Relaxed point defects in Ba4Pt6O19 (I23)

Each is one defect in a periodic cell, named by the atoms that it adds and removes. Nearby atoms may have rearranged, and its site needn't be the most stable one. Unless it was free, the lattice is the bulk crystal's, which may come from another functional.

One O vacancy (Ba8O37Pt12, net moment 0.4 μB), relaxed in r2SCAN:
57
Lattice="0 0 -9.4013 0 9.4013 0 9.4013 0 0" pbc="T T T"
O 6.231 2.745 -9.214
O 3.17 6.657 -9.216
O 4.701 4.7 -8.085
O 1.961 4.514 -7.864
Pt -0.001 4.7 -7.915
O 7.439 4.889 -7.863
Ba 1.741 1.741 -7.66
Ba 7.663 7.662 -7.662
O 4.514 1.537 -7.44
O 4.888 7.863 -7.44
O 9.214 3.171 -6.657
O 0.188 6.231 -6.657
Pt 4.701 0 -6.185
O 6.657 0.185 -6.231
Ba 6.196 3.206 -6.195
Ba 3.207 6.196 -6.196
O 2.744 9.214 -6.23
O 0 0.001 -6.035
O 1.537 1.961 -4.888
O 7.865 7.44 -4.888
Pt 1.486 -0.001 -4.701
Pt 7.916 0 -4.702
O 4.7 1.316 -4.701
Pt 0 3.216 -4.701
O 1.316 4.701 -4.701
O 4.702 4.702 -4.699
O 8.086 4.7 -4.7
Pt 0 6.185 -4.7
O 4.701 8.086 -4.701
O 7.863 1.961 -4.513
O 1.539 7.439 -4.512
O 0.001 0 -3.369
Pt 4.701 0 -3.217
O 2.745 0.188 -3.17
Ba 3.206 3.207 -3.205
Ba 6.193 6.193 -3.208
O 6.658 9.215 -3.172
O 0.185 3.17 -2.744
O 9.215 6.23 -2.744
O 4.889 1.539 -1.962
O 4.513 7.865 -1.962
Ba 7.662 1.739 -1.738
Ba 1.739 7.663 -1.739
O 7.44 4.513 -1.536
Pt 0 4.7 -1.486
O 1.961 4.888 -1.538
O 4.7 4.701 -1.316
O 3.171 2.744 -0.187
O 6.23 6.658 -0.186
O 3.366 0 0.001
O 6.032 0.001 0
Pt 4.7 1.486 -0.001
O 0.001 3.366 0
Pt 3.216 4.701 0
Pt 6.185 4.701 0
O 0 6.032 0.001
Pt 4.7 7.916 0
